Relaxed structures: R-3m RbLaO2(0001) on P63/mmc MoSe2(0001)

6 cells of RbLaO2(0001) on 8 of MoSe2(0001), with [1-100] along [11-20]; the film is strained by +2.7% and +2.7% in the plane and −1.9% along its normal. The learned potential PET-MAD placed the film on the substrate, for up to three pairs of terminations. DFT then relaxed up to 6 Å on each side of the interface, with the rest of the substrate held and the rest of the film rigid, and the same atoms of each slab alone.

The interface (18 La, 32 Mo, 36 O, 18 Rb and 64 Se atoms), relaxed in r2SCAN+rVV10:
168
Lattice="6.6199 0 0 0 11.466 0 0 0 60.48" pbc="T T F"
Se 1.66 0.955 7.839
Se 4.97 0.955 7.839
Se 0.005 3.822 7.839
Se 3.315 3.822 7.839
Se 1.66 6.688 7.839
Se 4.97 6.688 7.839
Se 0.005 9.555 7.839
Se 3.315 9.555 7.839
Mo 0.003 1.91 9.493
Mo 3.313 1.91 9.493
Mo 1.658 4.777 9.493
Mo 4.968 4.777 9.493
Mo 0.003 7.643 9.493
Mo 3.313 7.643 9.493
Mo 1.658 10.51 9.493
Mo 4.968 10.51 9.493
Se 1.657 0.954 11.142
Se 4.967 0.954 11.142
Se 0.002 3.82 11.142
Se 3.312 3.82 11.142
Se 1.657 6.687 11.142
Se 4.967 6.687 11.142
Se 0.002 9.553 11.142
Se 3.312 9.553 11.142
Se 0 1.911 14.427
Se 3.31 1.911 14.427
Se 1.655 4.777 14.427
Se 4.965 4.777 14.427
Se 0 7.644 14.427
Se 3.31 7.644 14.427
Se 1.655 10.51 14.427
Se 4.965 10.51 14.427
Mo 1.655 0.956 16.086
Mo 4.965 0.956 16.086
Mo 0 3.822 16.086
Mo 3.31 3.822 16.086
Mo 1.655 6.688 16.086
Mo 4.965 6.688 16.086
Mo 0 9.555 16.086
Mo 3.31 9.555 16.086
Se 0 1.911 17.746
Se 3.31 1.911 17.746
Se 1.655 4.777 17.746
Se 4.965 4.777 17.746
Se 0 7.644 17.746
Se 3.31 7.644 17.746
Se 1.655 10.51 17.746
Se 4.965 10.51 17.746
Se 1.655 0.956 20.99
Se 4.965 0.956 20.99
Se 0 3.822 20.99
Se 3.31 3.822 20.99
Se 1.655 6.688 20.99
Se 4.965 6.688 20.99
Se 0 9.555 20.99
Se 3.31 9.555 20.99
Mo 0 1.911 22.649
Mo 3.31 1.911 22.649
Mo 1.655 4.777 22.649
Mo 4.965 4.777 22.649
Mo 0 7.644 22.649
Mo 3.31 7.644 22.649
Mo 1.655 10.51 22.649
Mo 4.965 10.51 22.649
Se 1.655 0.956 24.309
Se 4.965 0.956 24.309
Se 0 3.822 24.309
Se 3.31 3.822 24.309
Se 1.655 6.688 24.309
Se 4.965 6.688 24.309
Se 0 9.555 24.309
Se 3.31 9.555 24.309
Se 0.001 1.904 27.537
Se 3.314 1.901 27.533
Se 1.666 4.778 27.529
Se 4.969 4.78 27.525
Se 0.002 7.646 27.542
Se 3.316 7.651 27.538
Se 1.66 10.506 27.549
Se 4.969 10.504 27.546
Mo 4.961 0.949 29.199
Mo 1.661 0.957 29.198
Mo 0.001 3.827 29.181
Mo 3.325 3.813 29.186
Mo 1.666 6.69 29.191
Mo 4.962 6.683 29.195
Mo 0.003 9.555 29.207
Mo 3.318 9.552 29.209
Se 6.616 1.923 30.831
Se 1.671 4.77 30.821
Se 4.971 4.773 30.847
Se 0.002 7.628 30.843
Se 3.313 1.913 30.855
Se 3.313 7.637 30.86
Se 1.66 10.515 30.86
Se 4.971 10.511 30.867
Rb 0.875 1.188 34.118
Rb 0.678 5.046 34.128
Rb 0.768 8.864 34.106
O 1.905 3.124 35.866
O 1.894 6.939 35.866
O 1.92 10.752 35.871
O 5.461 1.205 36.051
O 5.426 5.029 36.078
O 5.448 8.846 36.058
La 3.161 5.026 36.935
La 3.171 8.848 36.941
La 3.18 1.204 36.957
La 6.451 3.111 37.159
La 6.447 6.942 37.171
La 6.457 10.761 37.155
O 4.176 3.103 38.176
O 4.172 6.945 38.178
O 4.182 10.765 38.173
O 1.008 1.203 38.267
O 0.999 5.025 38.271
O 1.002 8.852 38.271
Rb 5.357 1.204 40.236
Rb 2.047 3.115 40.236
Rb 5.357 5.026 40.236
Rb 2.047 6.937 40.236
Rb 5.357 8.848 40.236
Rb 2.047 10.759 40.236
O 3.151 1.204 42.27
O 6.461 3.115 42.27
O 3.151 5.026 42.27
O 6.461 6.937 42.27
O 3.151 8.848 42.27
O 6.461 10.759 42.27
La 0.945 1.204 43.418
La 4.255 3.115 43.418
La 0.945 5.026 43.418
La 4.255 6.937 43.418
La 0.945 8.848 43.418
La 4.255 10.759 43.418
O 5.358 1.204 44.566
O 2.048 3.115 44.566
O 5.358 5.026 44.566
O 2.048 6.937 44.566
O 5.358 8.848 44.566
O 2.048 10.759 44.566
Rb 3.151 1.204 46.601
Rb 6.461 3.115 46.601
Rb 3.151 5.026 46.601
Rb 6.461 6.937 46.601
Rb 3.151 8.848 46.601
Rb 6.461 10.759 46.601
O 0.891 1.198 48.564
O 4.328 3.108 48.637
O 0.891 5.02 48.564
O 4.328 6.93 48.637
O 0.891 8.842 48.564
O 4.328 10.752 48.637
La 2.061 3.111 49.671
La 2.061 6.933 49.671
La 2.061 10.755 49.671
La 5.343 1.199 49.87
La 5.343 5.021 49.87
La 5.343 8.843 49.87
O 3.081 1.197 50.784
O 3.081 5.019 50.784
O 3.081 8.841 50.784
O 6.593 3.111 50.976
O 6.593 6.934 50.976
O 6.593 10.755 50.976
Rb 1.14 1.202 52.711
Rb 1.14 5.024 52.711
Rb 1.14 8.847 52.711

The strained slab of R-3m RbLaO2(0001) alone (18 La, 36 O and 18 Rb atoms), relaxed in r2SCAN+rVV10:
72
Lattice="6.6199 0 0 0 11.466 0 0 0 32" pbc="T T F"
Rb 0.749 1.201 6.753
Rb 0.75 5.024 6.753
Rb 0.749 8.846 6.753
O 1.885 3.112 8.4
O 1.885 6.935 8.4
O 1.885 10.756 8.4
O 5.437 1.201 8.62
O 5.437 5.024 8.619
O 5.437 8.845 8.62
La 3.165 1.202 9.531
La 3.165 5.024 9.531
La 3.164 8.846 9.531
La 6.443 3.113 9.752
La 6.442 6.935 9.752
La 6.442 10.757 9.752
O 4.164 3.113 10.745
O 4.164 6.934 10.745
O 4.164 10.757 10.745
O 1.006 1.201 10.833
O 1.006 5.023 10.832
O 1.005 8.845 10.833
Rb 5.355 1.2 12.82
Rb 2.045 3.111 12.82
Rb 5.355 5.022 12.82
Rb 2.045 6.933 12.82
Rb 5.355 8.844 12.82
Rb 2.045 10.755 12.82
O 3.149 1.2 14.854
O 6.459 3.111 14.854
O 3.149 5.022 14.854
O 6.459 6.933 14.854
O 3.149 8.844 14.854
O 6.459 10.755 14.854
La 0.942 1.2 16.002
La 4.252 3.111 16.002
La 0.942 5.022 16.002
La 4.252 6.933 16.002
La 0.942 8.844 16.002
La 4.252 10.755 16.002
O 5.355 1.2 17.15
O 2.045 3.111 17.15
O 5.355 5.022 17.15
O 2.045 6.933 17.15
O 5.355 8.844 17.15
O 2.045 10.755 17.15
Rb 3.148 1.2 19.185
Rb 6.458 3.111 19.185
Rb 3.148 5.022 19.185
Rb 6.458 6.933 19.185
Rb 3.148 8.844 19.185
Rb 6.458 10.755 19.185
O 0.889 1.194 21.148
O 0.889 5.016 21.148
O 0.889 8.838 21.148
O 4.326 3.104 21.222
O 4.326 6.926 21.222
O 4.326 10.748 21.222
La 2.059 3.107 22.256
La 2.059 6.929 22.256
La 2.059 10.751 22.256
La 5.34 1.195 22.455
La 5.34 5.017 22.455
La 5.34 8.839 22.455
O 3.078 1.193 23.368
O 3.078 5.015 23.368
O 3.078 8.837 23.368
O 6.591 3.107 23.561
O 6.591 6.929 23.561
O 6.591 10.751 23.561
Rb 1.137 1.198 25.295
Rb 1.137 5.021 25.295
Rb 1.137 8.842 25.295
